AgAuCdGeTe4 (I-4)

This crystal was derived from Ag2CdGeTe4 (I-4; itself a constructed crystal) by replacing 50% of the Ag by Au in an ordered pattern.

Structure relaxed by r2SCAN in our DFT code. Relaxed separately: the hybrid HSE06 (our DFT code), PBEsol (our DFT code) and the machine-learned potential SevenNet-l3i5.

Computing times, on virtual CPUs of a shared AMD EPYC server
Method | k-points | One run
r2SCAN (our DFT code) | 8×8×8 | 3 min on 2 CPUs
PBEsol (our DFT code) | 8×8×8 | 3 min on 1 CPU
SCAN (VASP) | 8×8×8 | not given
HISS (our DFT code) | 3×3×3 | 88 s on 2 CPUs
HSE06 (our DFT code) | 8×8×8 | 1.9 min on 16 CPUs
SevenNet-l3i5 | n/a | under 1 s on 1 CPU
One run is the wall time to compute the 8-atom cell from scratch, at fixed geometry with those k-points, plus any analysis of its bands, orbitals and charges, which differs between methods. Semilocal runs correct the energies, forces and stresses of HISS (our DFT code) for a coarse k-mesh, and a single run's time leaves them out.

Spin-orbit coupling is left out of the properties listed below, though the crystal holds Te.

The crystal is tetragonal, I-4 (No. 82), with a = 6.402 Å, c = 12.483 Å. Its sites are Ge 2c (0, 1/2, 1/4); Au 2a (0, 0, 0); Ag 2d (1/2, 0, 1/4); Cd 2b (0, 0, 1/2); Te 8g (0.231, 0.254, 0.1290). Cd has 4 Te at 2.83 Å; Ag has 4 Te at 2.81 Å; Ge has 4 Te at 2.64 Å.

Band gap (eV): r2SCAN gives 0.00, HSE06 gives 0.42, PBEsol gives 0.00
Formation energy (eV/atom): r2SCAN gives −0.183, HSE06 gives −0.238, PBEsol gives −0.093, SevenNet-l3i5 gives −0.181
Volume per atom (Å³): r2SCAN gives 31.97, HSE06 gives 32.04, PBEsol gives 31.06, SevenNet-l3i5 gives 33.11
Bulk modulus (GPa): SevenNet-l3i5 gives 38
Harmonic-mean electron mass (m_e): HSE06 gives 0.042
Harmonic-mean hole mass (m_e): HSE06 gives 0.12

It has no band gap in r2SCAN. The hybrid HISS in our DFT code disagrees on the band gap, giving 0.83 eV.

At 0 K, r2SCAN finds no imaginary vibration at the zone centre.